Relaxed structures from a DFT study of interstitial H near the interface of amorphous SiO2 on amorphous InGaZnO4

They can include metastable forms and reference structures, such as a clean host or a free molecule. Learned potentials proposed many of the starting structures, and made any amorphous part.

A periodic cell (Ga20HIn20O150Si35Zn20, charge +1), relaxed in r2SCAN:
246
Lattice="11 0 0 0 11 0 0 0 26.3236" pbc="T T T"
Si 9.332 10.084 0.121
O 4.753 10.28 0.086
O 7.639 9.965 0.186
O 6.729 1.884 0.388
O 9.78 0.548 0.492
O 1.558 7.465 0.508
Zn 8.844 2.144 0.581
O 4.656 3.741 0.567
Zn 0.455 5.775 0.585
Ga 6.291 0.151 0.733
O 2.17 2.494 0.724
O 2.093 10.41 0.8
In 5.415 5.79 0.915
O 9.546 6.01 0.994
O 6.629 7.479 1.167
O 10.009 9.025 1.179
In 8.627 7.567 1.877
Ga 0.934 8.714 1.875
Zn 3.017 3.863 1.961
In 1.901 0.99 2.181
O 9.061 3.205 2.18
O 1.071 4.709 2.187
O 6.081 10.774 2.5
O 4.325 5.385 2.673
Zn 4.648 9.357 2.679
O 2.752 8.441 2.806
Ga 10.703 3.586 2.856
O 10.998 7.461 3.068
O 0.752 10.23 3.128
O 6.029 2.809 3.17
O 3.527 10.922 3.301
O 0.485 2.006 3.356
Zn 7.878 2.418 3.437
O 3.169 2.533 3.441
Zn 3.698 6.977 3.724
O 8.175 8.512 3.681
Ga 5.563 4.475 3.777
O 7.021 5.594 3.926
Zn 0.818 5.882 3.874
Zn 7.411 10.252 3.874
In 5.044 1.183 4.011
Ga 2.277 9.818 4.116
O 8.569 0.789 4.24
O 5.167 8.204 4.263
O 10.368 4.496 4.497
In 10.654 0.574 4.65
In 9.983 8.141 4.761
O 2.441 6.108 4.905
Zn 6.853 7.371 4.874
Ga 2.55 2.192 5.147
O 6.176 10.871 5.298
O 1.763 0.538 5.391
O 4.775 4.527 5.443
In 8.401 4.879 5.359
O 7.271 3.102 5.622
O 2.699 8.993 5.67
O 10.617 9.793 5.75
O 4.244 1.853 5.927
O 8.627 6.906 5.852
Zn 5.055 9.28 5.979
O 0.222 6.954 6.064
O 10.111 1.814 6.316
O 1.866 3.529 6.28
Zn 10.866 3.607 6.3
Ga 3.167 4.938 6.252
In 7.914 1.189 6.364
Ga 1.931 7.495 6.432
Ga 5.638 3.467 6.744
O 6.242 7.909 6.969
In 2 10.443 7.213
O 9.443 4.712 7.277
O 3.107 6.386 7.37
Ga 9.991 6.569 7.431
O 8.193 10.452 7.473
Ga 4.479 0.926 7.64
Zn 10.053 9.766 7.604
O 4.26 10.103 7.594
O 6.106 1.772 7.657
O 6.579 4.872 7.679
O 3.991 3.873 7.909
Ga 7.548 8.786 7.918
O 1.604 8.566 8.111
O 2.734 1.208 8.254
Zn 10.348 1.626 8.337
O 9.253 8.062 8.289
Zn 5.682 6.571 8.362
O 0.319 10.954 8.439
O 8.476 2.182 8.463
Ga 2.388 2.997 8.451
Ga 7.963 3.992 8.596
O 0.361 6.098 8.724
O 0.555 3.201 8.781
In 2.35 6.906 9.27
Ga 6.796 1.448 9.427
O 4.357 7.624 9.513
O 6.872 9.056 9.631
Ga 10.758 4.641 9.654
O 4.979 0.66 9.769
Zn 4.833 4.083 9.836
In 4.79 9.585 9.761
O 6.614 3.273 9.941
O 8.926 4.894 9.919
H 0.168 7.46 10.041
Zn 0.906 9.763 9.955
O 3.13 3.019 10.26
O 6.243 6.068 10.431
O 3.424 5.581 10.579
O 0.832 7.825 10.672
O 2.724 9.996 10.849
O 7.629 0.681 10.871
In 3.116 1.074 10.946
In 8.36 9.652 10.943
O 10.302 10.376 10.881
Ga 7.899 5.822 11.219
O 0.489 4.971 11.334
Ga 4.755 6.741 11.324
O 9.738 2.517 11.431
Zn 2.317 4.253 11.501
O 8.944 7.264 11.692
In 7.706 2.636 11.829
Ga 10.566 0.924 11.869
O 1.278 1.611 11.967
O 4.792 8.542 12.06
O 5.673 2.49 12.355
In 0.13 6.87 12.444
Zn 10.511 3.844 12.618
O 7.583 4.622 12.592
In 2.835 9.136 12.912
O 7.632 9.493 12.892
O 3.585 0.999 13.043
O 4.561 5.756 13.059
O 2.217 6.983 13.234
O 9.928 0.074 13.447
O 2.406 4.258 13.44
Si 5.074 1.504 13.528
Ga 5.823 9.2 13.546
Zn 8.517 7.86 13.567
O 5.942 0.132 13.679
O 10.213 5.482 13.691
O 10.421 8.402 13.696
Zn 7.92 0.221 13.817
Si 3.1 5.701 13.849
O 1.356 10.203 13.835
In 5.918 4.202 13.895
In 1.911 2.073 13.981
O 8.206 2.12 14.046
O 10.848 2.694 14.133
Si 10.817 9.897 14.182
O 6.633 7.71 14.367
O 4.146 9.225 14.585
O 4.985 2.526 14.753
Si 9.474 2.552 14.998
Si 9.741 5.453 15.241
O 3.367 5.756 15.447
O 8.627 6.642 15.427
O 6.33 5.282 15.531
O 9.1 4.019 15.593
Si 6.971 6.716 15.62
O 10.325 9.996 15.734
O 2.083 2.089 15.956
Si 4.074 9.758 16.143
O 9.762 1.54 16.218
O 0.024 5.745 16.153
O 5.397 10.655 16.306
O 2.75 10.598 16.481
O 7.896 10.812 16.499
Si 9.507 0.014 16.687
O 4.391 3.808 16.997
Si 3.573 5.18 16.974
O 6.612 7.434 17.015
Si 2.462 1.08 17.128
O 4.203 8.546 17.178
Si 6.519 0.252 17.281
O 6.316 1.853 17.381
O 2.088 4.981 17.602
Si 0.577 5.551 17.65
Si 4.961 2.61 17.901
O 4.43 6.163 17.942
Si 5.251 7.544 17.894
O 3.784 1.5 17.983
O 1.262 0.991 18.203
O 9.941 10.775 18.211
O 0.58 7.033 18.305
O 10.592 4.577 18.492
O 6.459 10.6 18.761
Si 10.931 0.749 19.06
O 10.064 2.099 19.289
O 5.769 8.109 19.328
O 5.358 3.185 19.367
O 2.616 8.111 19.646
Si 10.345 3.607 19.765
Si 1.157 7.41 19.754
Si 5.877 9.634 19.919
O 4.349 9.98 20.348
O 3.131 4.065 20.412
O 0.319 0.083 20.468
O 0.173 8.445 20.51
Si 4.713 3.903 20.645
O 1.313 6.052 20.606
O 0.671 3.526 20.674
O 9.128 4.158 20.706
O 5.276 5.41 20.865
Si 3.341 8.848 20.902
Si 1.78 4.593 21.094
Si 0.622 9.77 21.345
O 6.741 9.778 21.268
O 2.189 9.611 21.739
O 4.069 7.691 21.791
O 4.98 3.034 21.984
Si 5.031 6.428 22.096
Si 8.837 3.984 22.288
O 7.549 3.054 22.531
O 6.497 6.973 22.458
O 1.943 4.694 22.691
O 10.823 9.871 22.722
O 6.071 0.849 22.846
Si 6.75 10.38 22.792
O 8.918 8.059 22.869
Si 6.111 2.447 22.972
O 10.174 3.425 23.002
O 8.56 5.42 23.061
O 8.325 10.623 23.133
O 4.393 5.559 23.339
Si 7.875 6.9 23.251
Si 9.443 9.503 23.427
Si 2.942 5.043 23.895
O 6.07 9.394 23.857
O 5.772 2.892 24.499
Si 10.586 3.421 24.573
O 2.37 6.326 24.72
O 0.753 2.331 24.816
O 2.987 3.679 24.789
O 7.599 6.943 24.861
O 9.728 9.45 25.008
O 3.008 0.904 25.131
O 2.848 9.067 25.072
O 10.919 4.908 25.18
O 9.146 3.149 25.315
Si 2.262 2.352 25.425
In 8.719 5.251 25.619
In 6.182 8.455 25.642
Si 2.761 7.555 25.7
Si 3.159 10.454 25.896
Si 5.954 3.204 26.074
O 4.315 7.263 26.181
O 6.889 4.54 26.304

A periodic cell (Ga20HIn20O150Si35Zn20, net moment 1 μB), relaxed in r2SCAN:
246
Lattice="11 0 0 0 11 0 0 0 26.3236" pbc="T T T"
O 4.775 10.303 0.038
Si 9.337 10.079 0.113
O 7.645 9.976 0.179
O 9.798 0.55 0.437
O 6.745 1.895 0.412
O 1.564 7.483 0.507
Zn 8.866 2.142 0.576
O 4.658 3.744 0.577
Zn 0.466 5.791 0.577
Ga 6.295 0.157 0.734
O 2.169 2.497 0.724
O 2.134 10.426 0.812
In 5.408 5.804 0.941
O 9.562 6.027 0.987
O 6.635 7.487 1.152
O 10.012 9.036 1.185
In 8.625 7.569 1.881
Ga 0.943 8.719 1.899
Zn 3.013 3.871 1.965
O 9.07 3.243 2.148
In 1.922 0.993 2.202
O 1.086 4.731 2.179
O 6.06 10.78 2.497
O 4.287 5.405 2.683
Zn 4.628 9.367 2.712
Ga 10.716 3.603 2.838
O 2.728 8.451 2.842
O 10.998 7.464 3.075
O 0.749 10.236 3.143
O 6.006 2.84 3.164
O 0.469 2.01 3.322
O 3.157 2.53 3.439
Zn 7.861 2.451 3.382
O 3.523 10.916 3.361
O 8.159 8.537 3.667
Ga 5.54 4.504 3.784
Zn 3.671 6.989 3.767
O 7.004 5.627 3.868
Zn 0.843 5.898 3.876
Zn 7.423 10.286 3.858
In 5.051 1.2 4.022
O 8.563 0.839 4.204
Ga 2.253 9.825 4.174
O 5.134 8.227 4.293
O 10.395 4.52 4.48
In 10.644 0.609 4.649
In 9.973 8.184 4.74
Zn 6.825 7.393 4.852
O 2.418 6.158 4.976
Ga 2.56 2.193 5.161
In 8.415 4.881 5.27
O 6.206 10.896 5.301
O 1.746 0.547 5.406
O 4.768 4.613 5.46
O 7.257 3.159 5.599
O 2.612 8.984 5.744
O 8.581 6.912 5.795
O 10.529 9.839 5.756
O 4.257 1.883 5.921
Zn 5.069 9.324 5.993
O 0.14 6.993 6.12
In 7.905 1.241 6.335
O 10.094 1.869 6.298
O 1.873 3.534 6.277
Zn 10.876 3.655 6.31
Ga 3.146 4.97 6.293
Ga 1.831 7.513 6.548
Ga 5.651 3.538 6.744
O 6.255 7.966 6.967
O 9.423 4.76 7.263
Ga 9.786 6.623 7.342
In 2.02 10.488 7.268
O 2.75 6.255 7.539
O 8.19 10.569 7.547
O 6.143 1.847 7.631
Zn 10.047 9.834 7.633
O 4.259 10.161 7.582
Ga 4.514 0.988 7.667
O 6.593 4.94 7.694
O 4.024 3.911 7.895
Ga 7.506 8.908 7.918
O 2.754 1.275 8.241
O 1.572 8.616 8.226
Zn 10.357 1.665 8.309
O 9.19 8.12 8.271
Ga 2.402 3.058 8.428
Zn 5.796 6.634 8.431
O 0.329 0.011 8.452
O 8.506 2.248 8.48
Ga 7.962 4.04 8.596
O 0.557 3.334 8.703
O 0.128 6.302 8.936
Ga 6.845 1.49 9.417
In 2.398 7.032 9.461
H 10.709 6.975 9.501
O 4.423 7.647 9.462
O 6.864 9.129 9.643
O 5.051 0.735 9.714
Ga 10.728 4.592 9.748
Zn 4.844 4.114 9.819
In 4.785 9.635 9.763
O 6.627 3.323 9.941
O 8.924 4.91 9.946
Zn 0.954 9.701 9.992
O 3.123 3.077 10.235
O 6.341 6.17 10.47
O 3.538 5.592 10.621
O 2.855 10.131 10.758
O 7.701 0.752 10.885
In 8.388 9.701 10.915
O 10.344 10.382 10.857
In 3.167 1.156 10.952
O 1.374 8.01 11.083
O 0.567 5.002 11.336
Ga 7.968 5.879 11.265
O 9.815 2.596 11.406
Ga 4.837 6.74 11.379
Zn 2.401 4.293 11.547
O 9.05 7.309 11.671
Ga 10.602 0.954 11.818
In 7.765 2.718 11.808
O 1.302 1.647 11.966
O 4.785 8.523 12.047
O 5.743 2.546 12.38
In 0.197 6.93 12.425
O 7.642 4.679 12.626
Zn 10.625 3.865 12.661
In 2.728 8.985 12.742
O 7.61 9.499 12.838
O 3.631 1.124 13.04
O 4.608 5.741 13.117
O 9.947 0.103 13.398
O 2.23 6.903 13.406
Si 5.128 1.554 13.542
O 2.47 4.203 13.477
Ga 5.787 9.22 13.534
Zn 8.548 7.924 13.551
O 5.955 0.153 13.66
Zn 7.931 0.249 13.705
O 10.27 5.521 13.677
O 10.439 8.437 13.716
O 1.393 10.22 13.763
In 5.99 4.222 13.934
Si 3.147 5.649 13.919
In 1.932 2.035 13.995
O 8.239 2.14 14.012
Si 10.856 9.942 14.145
O 10.882 2.7 14.171
O 6.67 7.764 14.388
O 4.104 9.236 14.516
O 5.096 2.537 14.8
Si 9.481 2.575 14.992
Si 9.778 5.48 15.218
O 8.677 6.679 15.424
O 3.437 5.673 15.509
O 9.105 4.055 15.555
O 6.383 5.32 15.562
Si 7.021 6.756 15.628
O 10.389 10.08 15.706
O 2.128 2.048 15.974
Si 4.071 9.713 16.085
O 9.718 1.582 16.239
O 0.061 5.715 16.152
O 5.4 10.608 16.282
O 2.758 10.545 16.498
O 7.912 10.777 16.486
Si 9.514 0.036 16.666
Si 3.612 5.137 17.034
O 6.66 7.449 17.04
Si 2.488 1.029 17.14
O 4.418 3.761 17.078
O 4.222 8.48 17.106
Si 6.526 0.202 17.253
O 6.334 1.803 17.394
O 2.114 4.968 17.651
Si 0.6 5.531 17.652
Si 4.985 2.543 17.944
Si 5.273 7.527 17.881
O 3.809 1.433 18.01
O 4.477 6.133 17.982
O 1.284 0.958 18.216
O 9.947 10.774 18.191
O 0.581 7.017 18.301
O 10.605 4.561 18.493
O 6.468 10.559 18.738
Si 10.942 0.726 19.054
O 10.088 2.081 19.292
O 5.75 8.098 19.329
O 5.382 3.098 19.422
O 2.618 8.123 19.622
Si 1.172 7.399 19.741
Si 10.356 3.592 19.763
Si 5.882 9.622 19.911
O 3.142 4.02 20.418
O 4.359 9.978 20.354
O 0.308 0.05 20.466
O 0.182 8.415 20.517
O 1.361 6.042 20.587
O 0.675 3.526 20.682
Si 4.722 3.858 20.669
O 9.127 4.133 20.694
O 5.282 5.369 20.871
Si 3.349 8.838 20.887
Si 1.8 4.58 21.091
Si 0.627 9.744 21.345
O 6.754 9.78 21.253
O 2.196 9.594 21.733
O 4.068 7.667 21.763
O 4.968 3.017 22.028
Si 5.036 6.41 22.084
Si 8.835 3.974 22.279
O 6.502 6.965 22.43
O 7.547 3.045 22.53
O 1.956 4.699 22.687
O 10.837 9.844 22.728
Si 6.766 10.368 22.783
O 6.086 0.836 22.86
O 8.919 8.047 22.851
Si 6.118 2.434 22.996
O 10.174 3.422 22.994
O 8.559 5.415 23.031
O 8.342 10.612 23.119
Si 7.874 6.89 23.235
O 4.4 5.563 23.341
Si 9.449 9.483 23.424
O 6.093 9.366 23.833
Si 2.946 5.055 23.898
O 5.789 2.878 24.523
Si 10.586 3.434 24.567
O 2.37 6.347 24.708
O 0.756 2.347 24.808
O 2.988 3.696 24.796
O 7.597 6.931 24.842
O 9.72 9.418 25.005
O 3.004 0.919 25.117
O 2.848 9.084 25.066
O 10.92 4.922 25.166
O 9.147 3.16 25.308
Si 2.261 2.364 25.429
In 8.717 5.257 25.632
In 6.184 8.459 25.638
Si 2.764 7.572 25.697
Si 3.172 10.472 25.888
Si 5.962 3.211 26.097
O 4.315 7.272 26.175
O 6.887 4.553 26.315

A periodic cell (Ga20HIn20O150Si35Zn20, net moment 1 μB), relaxed in r2SCAN:
246
Lattice="11 0 0 0 11 0 0 0 26.3236" pbc="T T T"
O 6.874 4.553 0.002
Si 9.318 10.08 0.111
O 4.751 10.307 0.056
O 7.625 9.98 0.164
O 9.771 0.553 0.433
O 6.723 1.898 0.401
O 1.546 7.484 0.511
Zn 8.843 2.149 0.606
O 4.635 3.753 0.569
Zn 0.454 5.786 0.585
Ga 6.282 0.163 0.73
O 2.147 2.512 0.72
O 2.1 10.439 0.806
In 5.402 5.812 0.933
O 9.553 6.025 1.003
O 6.648 7.482 1.157
O 9.992 9.039 1.186
In 8.636 7.563 1.931
Ga 0.918 8.721 1.905
Zn 3.005 3.885 1.965
In 1.899 1.009 2.196
O 9.057 3.228 2.185
O 1.073 4.737 2.191
O 6.07 10.787 2.493
O 4.307 5.413 2.679
Zn 4.631 9.375 2.693
O 2.712 8.456 2.829
Ga 10.701 3.613 2.862
O 10.964 7.477 3.092
O 0.739 10.25 3.14
O 6.025 2.857 3.163
O 3.522 10.931 3.317
O 0.47 2.026 3.353
O 3.158 2.543 3.428
Zn 7.878 2.477 3.485
Zn 3.678 7 3.745
O 8.173 8.537 3.714
Ga 5.57 4.525 3.778
O 7.031 5.65 3.92
Zn 0.822 5.909 3.893
Zn 7.411 10.282 3.869
In 5.046 1.215 3.991
Ga 2.26 9.842 4.146
O 8.573 0.812 4.235
O 5.147 8.229 4.256
O 10.376 4.534 4.501
In 10.652 0.594 4.664
In 9.982 8.175 4.81
O 2.43 6.147 4.943
Zn 6.84 7.41 4.896
Ga 2.557 2.222 5.149
O 6.175 10.906 5.288
O 1.767 0.566 5.388
O 4.779 4.593 5.443
In 8.413 4.939 5.367
O 7.305 3.141 5.591
O 2.676 9.014 5.706
O 10.643 9.82 5.798
O 4.264 1.905 5.903
O 8.624 6.957 5.914
Zn 5.04 9.324 5.957
O 0.218 6.987 6.125
O 10.109 1.842 6.321
O 1.872 3.559 6.282
Zn 10.871 3.632 6.299
Ga 3.169 4.981 6.281
In 7.914 1.199 6.358
Ga 1.925 7.524 6.505
Ga 5.65 3.502 6.71
O 6.215 7.937 6.94
In 1.985 10.486 7.236
O 9.454 4.738 7.291
O 3.066 6.396 7.449
Ga 10.005 6.595 7.494
O 8.208 10.443 7.454
Ga 4.5 0.976 7.625
O 6.132 1.827 7.62
O 4.258 10.152 7.568
O 6.588 4.905 7.656
Zn 10.062 9.774 7.659
O 4.008 3.902 7.891
Ga 7.529 8.79 7.903
O 2.75 1.256 8.209
O 1.584 8.612 8.181
Zn 10.361 1.641 8.331
Zn 5.587 6.589 8.29
Ga 2.393 3.031 8.429
O 9.22 8.059 8.394
O 8.478 2.187 8.474
Ga 7.983 4.011 8.55
O 0.325 10.978 8.477
O 0.561 3.22 8.771
O 0.344 6.149 8.819
Ga 6.795 1.503 9.423
In 2.283 6.96 9.397
O 4.354 7.635 9.498
O 6.843 9.126 9.604
O 5.037 0.726 9.709
Ga 10.792 4.638 9.679
In 4.753 9.624 9.693
Zn 4.834 4.128 9.796
O 6.626 3.332 9.937
O 8.947 4.843 9.924
Zn 0.948 9.668 9.977
O 3.138 3.053 10.235
H 9.392 7.371 10.31
O 6.282 6.134 10.417
O 3.482 5.574 10.6
O 2.854 10.13 10.749
O 7.64 0.766 10.914
In 8.334 9.775 10.866
O 10.319 10.362 10.855
In 3.177 1.141 10.952
O 1.402 8.021 11.103
Ga 7.9 5.792 11.159
Ga 4.78 6.755 11.303
O 9.14 7.262 11.256
O 9.789 2.555 11.422
O 0.553 4.97 11.351
Zn 2.389 4.26 11.536
Ga 10.609 0.938 11.796
In 7.756 2.735 11.797
O 1.304 1.625 11.974
O 4.78 8.5 12.063
O 5.736 2.549 12.382
In 0.259 6.883 12.4
Zn 10.584 3.86 12.634
O 7.633 4.716 12.61
In 2.725 8.979 12.705
O 7.609 9.405 12.803
O 3.634 1.11 13.05
O 4.59 5.74 13.101
O 9.934 0.097 13.383
O 2.213 6.891 13.43
Si 5.133 1.539 13.54
O 2.47 4.19 13.475
Ga 5.758 9.203 13.533
O 5.971 0.132 13.62
Zn 7.925 0.246 13.607
O 10.178 5.562 13.638
O 10.387 8.42 13.612
O 1.371 10.167 13.766
In 5.95 4.223 13.902
Si 3.142 5.638 13.918
Zn 8.54 8.094 13.89
In 1.93 2.051 13.985
O 8.228 2.133 13.981
Si 10.831 9.917 14.105
O 10.875 2.728 14.163
O 6.664 7.849 14.545
O 4.082 9.242 14.51
O 5.118 2.515 14.803
Si 9.467 2.56 14.963
Si 9.75 5.462 15.198
O 9.077 4.037 15.533
O 6.358 5.307 15.537
O 3.432 5.658 15.51
O 8.655 6.666 15.478
Si 6.99 6.73 15.701
O 10.291 9.993 15.652
O 2.129 2.02 15.962
O 0.046 5.683 16.119
Si 4.063 9.704 16.082
O 9.714 1.535 16.185
O 5.374 10.63 16.266
O 2.744 10.515 16.523
O 7.884 10.752 16.508
Si 9.487 0 16.637
Si 3.583 5.117 17.035
Si 2.485 1.013 17.139
O 4.414 3.756 17.076
O 4.258 8.464 17.086
O 6.66 7.34 17.151
Si 6.498 0.195 17.259
O 6.331 1.798 17.411
O 2.079 4.919 17.627
Si 0.573 5.504 17.63
Si 4.977 2.538 17.949
Si 5.24 7.497 17.926
O 3.805 1.425 18.005
O 4.405 6.124 18.009
O 9.965 10.751 18.148
O 1.282 0.966 18.215
O 0.572 6.997 18.266
O 10.57 4.55 18.476
O 6.418 10.535 18.736
Si 10.931 0.716 19.031
O 10.068 2.067 19.264
O 5.363 3.098 19.426
O 5.692 8.089 19.371
O 2.59 8.12 19.606
Si 10.33 3.576 19.75
Si 1.146 7.387 19.714
Si 5.834 9.621 19.928
O 0.278 0.034 20.443
O 3.117 4.009 20.417
O 4.311 9.983 20.365
O 0.146 8.399 20.483
O 1.334 6.029 20.558
O 0.649 3.517 20.67
Si 4.697 3.855 20.672
O 9.102 4.107 20.685
O 5.253 5.369 20.869
Si 3.309 8.829 20.885
Si 1.772 4.575 21.084
Si 0.583 9.725 21.325
O 6.712 9.792 21.263
O 2.147 9.571 21.727
O 4.027 7.658 21.76
O 4.944 3.013 22.028
Si 5.005 6.41 22.082
Si 8.81 3.964 22.273
O 6.468 6.97 22.427
O 7.525 3.03 22.523
O 1.926 4.714 22.678
O 10.789 9.835 22.702
Si 6.729 10.368 22.799
O 6.049 0.835 22.882
O 8.884 8.044 22.851
Si 6.093 2.434 23.001
O 10.146 3.42 23
O 8.528 5.411 23.003
O 8.306 10.608 23.13
Si 7.843 6.88 23.229
O 4.373 5.559 23.337
Si 9.414 9.478 23.424
O 6.057 9.361 23.843
Si 2.917 5.059 23.895
O 5.769 2.9 24.52
Si 10.56 3.434 24.574
O 2.354 6.351 24.712
O 0.732 2.347 24.808
O 2.961 3.696 24.784
O 7.572 6.915 24.837
O 9.705 9.417 25.002
O 2.987 0.924 25.119
O 2.831 9.087 25.072
O 10.899 4.925 25.167
O 9.127 3.163 25.327
Si 2.238 2.368 25.427
In 6.181 8.457 25.649
In 8.703 5.263 25.65
Si 2.747 7.576 25.704
Si 3.15 10.477 25.894
Si 5.942 3.216 26.098
O 4.301 7.28 26.181

A periodic cell (Ga20HIn20O150Si35Zn20, charge -1), relaxed in r2SCAN:
246
Lattice="11 0 0 0 11 0 0 0 26.3236" pbc="T T T"
Si 9.298 10.088 0.114
O 7.607 9.986 0.162
O 4.719 10.314 0.173
O 9.736 0.564 0.434
O 6.73 1.921 0.388
O 1.521 7.51 0.535
O 4.642 3.776 0.579
Zn 0.474 5.796 0.633
Ga 6.293 0.196 0.739
Zn 8.845 2.173 0.689
O 2.153 2.582 0.765
O 2.048 10.512 0.81
In 5.412 5.811 0.958
O 9.575 6.026 1.06
O 6.733 7.425 1.165
O 9.966 9.049 1.196
Zn 2.971 3.95 2.048
Ga 0.829 8.759 1.964
In 8.697 7.546 2.058
In 1.859 1.072 2.22
O 9.037 3.253 2.251
O 1.052 4.809 2.278
O 6.097 10.869 2.501
Zn 4.577 9.488 2.577
O 4.317 5.439 2.702
O 2.542 8.503 2.847
Ga 10.655 3.705 2.954
O 0.696 10.358 3.135
O 6.035 2.927 3.17
O 10.806 7.555 3.191
O 3.486 10.978 3.271
O 0.472 2.124 3.402
O 3.179 2.59 3.47
Zn 7.889 2.546 3.618
Zn 3.588 7.061 3.681
Ga 5.58 4.572 3.827
O 8.123 8.534 3.808
Zn 7.372 10.305 3.934
In 5.024 1.276 3.958
Zn 0.705 6.008 4.033
O 5.059 8.289 4.021
O 7.049 5.692 4.057
Ga 2.215 9.911 4.163
O 8.587 0.808 4.255
O 10.269 4.632 4.569
In 10.671 0.645 4.684
Zn 6.666 7.473 4.821
O 2.417 6.191 4.929
In 9.885 8.278 4.991
Ga 2.603 2.289 5.207
O 6.056 10.941 5.239
O 1.844 0.623 5.386
O 4.797 4.625 5.485
O 7.339 3.089 5.575
In 8.267 5.031 5.68
O 2.756 9.048 5.682
O 10.923 9.845 5.778
Zn 4.939 9.381 5.888
O 4.325 1.982 5.954
O 0.22 7.036 6.167
O 8.633 7.07 6.226
O 10.166 1.892 6.321
O 1.893 3.633 6.274
Zn 10.884 3.711 6.293
Ga 3.183 5.04 6.283
In 7.944 1.149 6.392
Ga 1.937 7.59 6.506
Ga 5.627 3.419 6.721
O 6.095 7.985 6.663
O 8.318 10.126 6.819
In 2.029 10.531 7.235
O 9.537 4.749 7.397
O 3.018 6.421 7.446
O 6.726 4.771 7.558
Ga 10.06 6.708 7.645
Zn 10.101 9.902 7.606
O 4.227 10.176 7.588
Ga 4.542 0.974 7.704
O 6.208 1.726 7.659
Ga 7.586 8.594 7.712
O 4.084 3.946 7.956
O 2.791 1.321 8.219
O 1.653 8.65 8.184
Zn 10.482 1.716 8.328
Zn 5.837 6.625 8.3
O 0.384 0.036 8.454
O 8.553 2.033 8.466
Ga 2.493 3.091 8.532
O 9.398 8.3 8.514
Ga 8.023 3.872 8.611
H 7.379 7.103 8.682
O 0.656 3.269 8.811
O 0.384 6.183 8.876
O 6.945 9.607 9.246
In 2.34 7.001 9.399
Ga 6.866 1.296 9.515
O 4.502 7.585 9.471
Ga 10.792 4.661 9.689
In 4.819 9.589 9.666
O 5.047 0.703 9.761
O 6.711 3.18 9.906
Zn 4.961 4.115 9.908
O 8.943 4.792 9.964
Zn 0.988 9.649 9.96
O 3.247 3.057 10.316
O 3.374 5.628 10.627
O 6.151 5.793 10.575
In 8.506 9.327 10.625
O 2.898 10.094 10.719
O 10.344 10.29 10.774
O 7.777 0.689 11.022
In 3.207 1.106 10.981
O 1.406 8.012 11.108
Ga 7.895 5.769 11.193
O 9.842 2.53 11.366
O 0.544 4.948 11.356
Ga 4.733 6.681 11.355
O 8.959 7.233 11.543
Zn 2.378 4.257 11.557
Ga 10.583 0.868 11.722
In 7.801 2.731 11.79
O 1.306 1.53 11.928
O 4.736 8.432 12.049
In 0.186 6.863 12.348
O 5.743 2.516 12.355
O 7.494 9.331 12.502
Zn 10.606 3.807 12.636
O 7.668 4.658 12.652
In 2.697 8.923 12.713
Zn 7.906 0.188 13.092
O 3.646 1.097 13.073
O 4.542 5.67 13.117
O 9.919 0.025 13.297
O 2.175 6.846 13.423
Zn 8.487 7.908 13.428
Si 5.167 1.51 13.532
O 2.421 4.138 13.491
Ga 5.776 9.181 13.465
O 5.981 0.089 13.581
O 10.361 8.371 13.607
O 10.243 5.484 13.65
O 1.348 10.127 13.759
O 8.219 2.027 13.896
In 5.977 4.197 13.909
Si 3.09 5.591 13.925
In 1.893 1.964 13.957
O 10.853 2.619 14.135
Si 10.791 9.868 14.073
O 6.745 7.838 14.425
O 4.101 9.217 14.492
O 5.182 2.479 14.803
Si 9.421 2.467 14.903
Si 9.738 5.388 15.183
O 9.039 3.957 15.459
O 6.31 5.366 15.506
O 3.376 5.637 15.518
O 8.673 6.595 15.464
Si 7.034 6.758 15.629
O 10.292 9.986 15.626
O 2.15 2.023 15.934
O 0.024 5.555 16.143
Si 4.068 9.697 16.055
O 9.65 1.494 16.172
O 5.374 10.619 16.275
O 2.747 10.515 16.487
O 7.88 10.673 16.619
Si 9.471 10.953 16.624
Si 3.588 5.111 17.033
Si 2.497 1.011 17.106
O 4.421 3.748 17.064
O 6.659 7.413 17.061
O 4.224 8.463 17.081
Si 6.492 0.177 17.28
O 6.34 1.787 17.416
Si 0.568 5.438 17.643
O 2.1 4.92 17.675
Si 4.982 2.527 17.931
Si 5.257 7.505 17.87
O 3.81 1.415 17.987
O 4.446 6.118 17.979
O 10.017 10.71 18.123
O 1.301 0.984 18.195
O 0.508 6.937 18.277
O 10.604 4.47 18.522
O 6.351 10.57 18.784
Si 10.965 0.674 19.008
O 10.087 2.002 19.314
O 5.7 8.081 19.333
O 5.343 3.086 19.42
O 2.533 8.054 19.611
Si 1.08 7.338 19.719
Si 10.36 3.508 19.794
Si 5.786 9.602 19.93
O 4.25 9.925 20.357
O 0.35 10.981 20.41
O 3.127 4.056 20.458
O 0.091 8.361 20.493
O 1.254 5.993 20.59
O 0.673 3.46 20.732
Si 4.707 3.844 20.675
O 9.125 4.044 20.721
O 5.315 5.335 20.891
Si 3.269 8.758 20.878
Si 1.761 4.566 21.123
Si 0.567 9.681 21.32
O 6.63 9.759 21.296
O 4.023 7.6 21.737
O 2.116 9.468 21.76
O 4.949 2.986 22.023
Si 5.026 6.384 22.087
Si 8.816 3.93 22.304
O 6.471 6.979 22.452
O 7.532 2.992 22.558
O 1.923 4.741 22.716
O 10.754 9.856 22.683
Si 6.678 10.34 22.826
O 6.02 0.817 22.923
O 8.897 8.024 22.858
Si 6.084 2.418 23.017
O 8.52 5.391 22.997
O 10.145 3.41 23.06
O 8.261 10.573 23.136
Si 7.855 6.86 23.234
O 4.391 5.548 23.35
Si 9.397 9.472 23.424
Si 2.928 5.086 23.92
O 6.014 9.354 23.901
O 5.749 2.911 24.524
Si 10.571 3.45 24.63
O 2.396 6.387 24.742
O 2.969 3.73 24.815
O 7.598 6.909 24.843
O 0.75 2.369 24.86
O 9.695 9.428 25.004
O 2.838 9.12 25.123
O 3.026 0.972 25.171
O 10.915 4.951 25.201
O 9.151 3.188 25.403
Si 2.258 2.409 25.475
In 8.718 5.287 25.709
In 6.223 8.434 25.693
Si 2.747 7.609 25.757
Si 3.137 10.515 25.945
Si 5.941 3.235 26.098
O 6.874 4.571 26.314
O 4.301 7.319 26.265
